Relaxed structures from a DFT study of CHCH(O)CHC adsorbed on Ru(0001)

They can include metastable forms and reference structures, such as a clean host or a free molecule. Learned potentials proposed many of the starting structures, and made any amorphous part.

A slab (C4H3ORu64), relaxed in rev-vdW-DF2 with the first 32 atoms held:
72
Lattice="10.8425 0 0 -5.4212 9.3898 0 0 0 22.5" pbc="T T F"
Ru 0 1.565 6
Ru 2.711 1.565 6
Ru 5.421 1.565 6
Ru 8.132 1.565 6
Ru -1.355 3.912 6
Ru 1.355 3.912 6
Ru 4.066 3.912 6
Ru 6.777 3.912 6
Ru -2.711 6.26 6
Ru 0 6.26 6
Ru 2.711 6.26 6
Ru 5.421 6.26 6
Ru -4.066 8.607 6
Ru -1.355 8.607 6
Ru 1.355 8.607 6
Ru 4.066 8.607 6
Ru 1.355 0.783 8.138
Ru 4.066 0.783 8.138
Ru 6.777 0.783 8.138
Ru 9.487 0.783 8.138
Ru 0 3.13 8.138
Ru 2.711 3.13 8.138
Ru 5.421 3.13 8.138
Ru 8.132 3.13 8.138
Ru -1.355 5.477 8.138
Ru 1.355 5.477 8.138
Ru 4.066 5.477 8.138
Ru 6.777 5.477 8.138
Ru -2.711 7.825 8.138
Ru 0 7.825 8.138
Ru 2.711 7.825 8.138
Ru 5.421 7.825 8.138
Ru 0.025 1.57 10.247
Ru 2.718 1.572 10.248
Ru 5.429 1.556 10.274
Ru 8.115 1.569 10.252
Ru -1.338 3.901 10.273
Ru 1.36 3.906 10.273
Ru 4.075 3.908 10.278
Ru 6.778 3.909 10.269
Ru 5.437 6.246 10.254
Ru -2.705 6.265 10.288
Ru 0.011 6.253 10.271
Ru 2.713 6.266 10.278
Ru -4.056 8.615 10.255
Ru -1.353 8.601 10.288
Ru 1.365 8.594 10.292
Ru 4.076 8.601 10.26
Ru 4.081 0.795 12.333
Ru 6.756 0.776 12.33
Ru 9.432 0.793 12.325
Ru 2.733 3.113 12.327
Ru 5.42 3.114 12.329
Ru 8.105 3.143 12.32
Ru -1.341 5.449 12.335
Ru 4.07 5.435 12.315
Ru 6.79 5.427 12.324
Ru 1.34 5.456 12.342
Ru -0.008 7.809 12.333
Ru -0.006 3.204 12.434
Ru 5.36 7.723 12.386
Ru -2.715 7.82 12.366
Ru 2.752 7.851 12.393
Ru 1.396 0.778 12.451
C -0.008 1.615 13.64
C -4.338 8.684 13.85
O 4.341 7.731 14.154
H -3.486 8.204 14.412
C 10.051 0.78 14.477
C 5.207 8.79 14.713
H 9.305 1.172 15.175
H 5.342 8.551 15.784

A slab (C4H3ORu64), relaxed in rev-vdW-DF2 with the first 32 atoms held:
72
Lattice="10.8425 0 0 -5.4212 9.3898 0 0 0 22.5" pbc="T T F"
Ru 0 1.565 6
Ru 2.711 1.565 6
Ru 5.421 1.565 6
Ru 8.132 1.565 6
Ru -1.355 3.912 6
Ru 1.355 3.912 6
Ru 4.066 3.912 6
Ru 6.777 3.912 6
Ru -2.711 6.26 6
Ru 0 6.26 6
Ru 2.711 6.26 6
Ru 5.421 6.26 6
Ru -4.066 8.607 6
Ru -1.355 8.607 6
Ru 1.355 8.607 6
Ru 4.066 8.607 6
Ru 1.355 0.783 8.138
Ru 4.066 0.783 8.138
Ru 6.777 0.783 8.138
Ru 9.487 0.783 8.138
Ru 0 3.13 8.138
Ru 2.711 3.13 8.138
Ru 5.421 3.13 8.138
Ru 8.132 3.13 8.138
Ru -1.355 5.477 8.138
Ru 1.355 5.477 8.138
Ru 4.066 5.477 8.138
Ru 6.777 5.477 8.138
Ru -2.711 7.825 8.138
Ru 0 7.825 8.138
Ru 2.711 7.825 8.138
Ru 5.421 7.825 8.138
Ru -0.009 1.572 10.245
Ru 8.139 1.568 10.246
Ru 2.741 1.569 10.253
Ru 5.431 1.554 10.275
Ru -1.345 3.904 10.272
Ru 1.355 3.902 10.273
Ru 4.079 3.91 10.267
Ru 6.781 3.907 10.277
Ru 5.418 6.245 10.255
Ru -2.701 6.266 10.279
Ru 0.003 6.253 10.272
Ru 2.718 6.264 10.286
Ru -4.064 8.601 10.262
Ru -1.352 8.595 10.289
Ru 1.367 8.601 10.287
Ru 4.068 8.613 10.253
Ru 1.422 0.796 12.319
Ru 4.093 0.78 12.329
Ru 6.772 0.788 12.335
Ru 2.751 3.143 12.318
Ru 5.428 3.114 12.328
Ru 8.119 3.107 12.328
Ru 4.058 5.425 12.324
Ru 6.78 5.438 12.316
Ru -1.336 5.452 12.34
Ru 1.345 5.453 12.336
Ru 0.012 7.807 12.332
Ru 0.012 3.207 12.433
Ru 5.479 7.721 12.386
Ru 2.719 7.82 12.365
Ru -2.75 7.855 12.398
Ru 9.454 0.772 12.46
C 0.028 1.615 13.635
C 4.363 8.687 13.87
O -4.305 7.734 14.136
H 3.52 8.22 14.447
C 0.82 0.786 14.471
C 5.672 8.795 14.711
H 1.565 1.185 15.167
H 5.558 8.547 15.781

A slab (C4H3ORu64), relaxed in rev-vdW-DF2 with the first 32 atoms held:
72
Lattice="10.8425 0 0 -5.4212 9.3898 0 0 0 22.5" pbc="T T F"
Ru 0 1.565 6
Ru 2.711 1.565 6
Ru 5.421 1.565 6
Ru 8.132 1.565 6
Ru -1.355 3.912 6
Ru 1.355 3.912 6
Ru 4.066 3.912 6
Ru 6.777 3.912 6
Ru -2.711 6.26 6
Ru 0 6.26 6
Ru 2.711 6.26 6
Ru 5.421 6.26 6
Ru -4.066 8.607 6
Ru -1.355 8.607 6
Ru 1.355 8.607 6
Ru 4.066 8.607 6
Ru 1.355 0.783 8.138
Ru 4.066 0.783 8.138
Ru 6.777 0.783 8.138
Ru 9.487 0.783 8.138
Ru 0 3.13 8.138
Ru 2.711 3.13 8.138
Ru 5.421 3.13 8.138
Ru 8.132 3.13 8.138
Ru -1.355 5.477 8.138
Ru 1.355 5.477 8.138
Ru 4.066 5.477 8.138
Ru 6.777 5.477 8.138
Ru -2.711 7.825 8.138
Ru 0 7.825 8.138
Ru 2.711 7.825 8.138
Ru 5.421 7.825 8.138
Ru -4.066 8.607 10.236
Ru 1.373 8.603 10.234
Ru 0.016 1.569 10.276
Ru 2.712 1.559 10.264
Ru 5.426 1.554 10.277
Ru 8.14 1.554 10.269
Ru -1.346 3.904 10.273
Ru 1.37 3.897 10.272
Ru 4.075 3.906 10.266
Ru 6.784 3.906 10.273
Ru 0.006 6.248 10.267
Ru -2.714 6.262 10.267
Ru 2.71 6.27 10.276
Ru 5.429 6.258 10.268
Ru -1.349 8.604 10.282
Ru 4.061 8.602 10.285
Ru 1.35 0.768 12.323
Ru 9.537 0.798 12.332
Ru 0.012 3.127 12.329
Ru 2.722 3.143 12.324
Ru 5.453 3.14 12.331
Ru 8.136 3.108 12.332
Ru -1.359 5.438 12.325
Ru 1.373 5.413 12.328
Ru 4.054 5.501 12.336
Ru 6.759 5.463 12.329
Ru 5.427 7.818 12.331
Ru 4.067 0.797 12.391
Ru 6.79 0.887 12.393
Ru -0.033 7.725 12.408
Ru -2.698 7.807 12.383
Ru 2.782 7.79 12.422
C 1.41 8.702 13.609
C -1.531 7.579 14.029
O 4.239 0.597 14.351
H -1.553 6.648 14.633
C 0.509 8.184 14.56
C -0.907 8.729 14.855
H 0.805 7.33 15.181
H -1.159 8.699 15.932

A slab (C4H3ORu64), relaxed in rev-vdW-DF2 with the first 32 atoms held:
72
Lattice="10.8425 0 0 -5.4212 9.3898 0 0 0 22.5" pbc="T T F"
Ru 0 1.565 6
Ru 2.711 1.565 6
Ru 5.421 1.565 6
Ru 8.132 1.565 6
Ru -1.355 3.912 6
Ru 1.355 3.912 6
Ru 4.066 3.912 6
Ru 6.777 3.912 6
Ru -2.711 6.26 6
Ru 0 6.26 6
Ru 2.711 6.26 6
Ru 5.421 6.26 6
Ru -4.066 8.607 6
Ru -1.355 8.607 6
Ru 1.355 8.607 6
Ru 4.066 8.607 6
Ru 1.355 0.783 8.138
Ru 4.066 0.783 8.138
Ru 6.777 0.783 8.138
Ru 9.487 0.783 8.138
Ru 0 3.13 8.138
Ru 2.711 3.13 8.138
Ru 5.421 3.13 8.138
Ru 8.132 3.13 8.138
Ru -1.355 5.477 8.138
Ru 1.355 5.477 8.138
Ru 4.066 5.477 8.138
Ru 6.777 5.477 8.138
Ru -2.711 7.825 8.138
Ru 0 7.825 8.138
Ru 2.711 7.825 8.138
Ru 5.421 7.825 8.138
Ru 5.428 1.549 10.284
Ru 8.134 1.549 10.26
Ru 0.016 1.555 10.263
Ru 2.715 1.565 10.271
Ru -1.35 3.904 10.264
Ru 1.361 3.904 10.264
Ru 4.078 3.905 10.269
Ru 6.784 3.903 10.274
Ru -2.703 6.258 10.258
Ru 0.009 6.256 10.254
Ru 2.72 6.261 10.274
Ru 5.426 6.253 10.272
Ru -4.061 8.601 10.276
Ru -1.347 8.604 10.265
Ru 1.365 8.607 10.274
Ru 4.063 8.615 10.267
Ru 1.376 0.803 12.32
Ru 4.051 0.797 12.327
Ru 0.021 3.138 12.321
Ru 2.711 3.136 12.322
Ru 5.423 3.142 12.331
Ru 8.134 3.15 12.318
Ru 1.366 5.437 12.321
Ru 4.065 5.426 12.329
Ru -1.349 5.495 12.322
Ru 6.782 5.486 12.318
Ru -2.703 7.821 12.327
Ru 9.53 0.882 12.438
Ru -0.112 7.749 12.388
Ru 5.472 7.79 12.365
Ru 6.774 0.863 12.494
Ru 2.705 7.738 12.467
C 1.11 8.606 13.628
C 4.164 8.674 13.751
O 8.217 1.143 14.101
H 5.013 8.098 14.281
C 2.064 8.282 14.603
C 3.18 9.284 14.747
H 1.961 7.45 15.305
H 8.973 0.101 15.764

A slab (C4H3ORu64), relaxed in rev-vdW-DF2 with the first 32 atoms held:
72
Lattice="10.8425 0 0 -5.4212 9.3898 0 0 0 22.5" pbc="T T F"
Ru 0 1.565 6
Ru 2.711 1.565 6
Ru 5.421 1.565 6
Ru 8.132 1.565 6
Ru -1.355 3.912 6
Ru 1.355 3.912 6
Ru 4.066 3.912 6
Ru 6.777 3.912 6
Ru -2.711 6.26 6
Ru 0 6.26 6
Ru 2.711 6.26 6
Ru 5.421 6.26 6
Ru -4.066 8.607 6
Ru -1.355 8.607 6
Ru 1.355 8.607 6
Ru 4.066 8.607 6
Ru 1.355 0.783 8.138
Ru 4.066 0.783 8.138
Ru 6.777 0.783 8.138
Ru 9.487 0.783 8.138
Ru 0 3.13 8.138
Ru 2.711 3.13 8.138
Ru 5.421 3.13 8.138
Ru 8.132 3.13 8.138
Ru -1.355 5.477 8.138
Ru 1.355 5.477 8.138
Ru 4.066 5.477 8.138
Ru 6.777 5.477 8.138
Ru -2.711 7.825 8.138
Ru 0 7.825 8.138
Ru 2.711 7.825 8.138
Ru 5.421 7.825 8.138
Ru -0.012 1.585 10.245
Ru 1.363 3.91 10.244
Ru -1.358 8.591 10.24
Ru 2.736 1.572 10.28
Ru 5.43 1.576 10.262
Ru 8.133 1.565 10.266
Ru -1.354 3.916 10.273
Ru 4.053 3.908 10.281
Ru 6.788 3.91 10.287
Ru -2.722 6.272 10.294
Ru 0.005 6.259 10.278
Ru 2.718 6.25 10.267
Ru 5.429 6.258 10.273
Ru -4.052 8.585 10.253
Ru 1.352 8.606 10.271
Ru 4.082 8.598 10.266
Ru 1.3 0.834 12.305
Ru 6.819 0.781 12.319
Ru 9.456 0.8 12.315
Ru -0.006 3.148 12.324
Ru 5.446 3.13 12.324
Ru 8.148 3.133 12.333
Ru 1.385 5.449 12.327
Ru -1.351 5.472 12.335
Ru 4.066 5.496 12.343
Ru 6.798 5.459 12.339
Ru 0.021 7.807 12.318
Ru 2.739 7.824 12.328
Ru 4.158 0.824 12.425
Ru 5.327 7.779 12.419
Ru 2.707 3.095 12.452
Ru -2.648 7.833 12.502
C -4.167 8.592 13.609
C 3.459 1.967 14.045
O -1.666 9 14.041
C 1.504 0.338 14.431
C 2.946 0.672 14.721
H 4.143 2.536 14.703
H 0.739 0.732 15.107
H 3.193 0.625 15.798
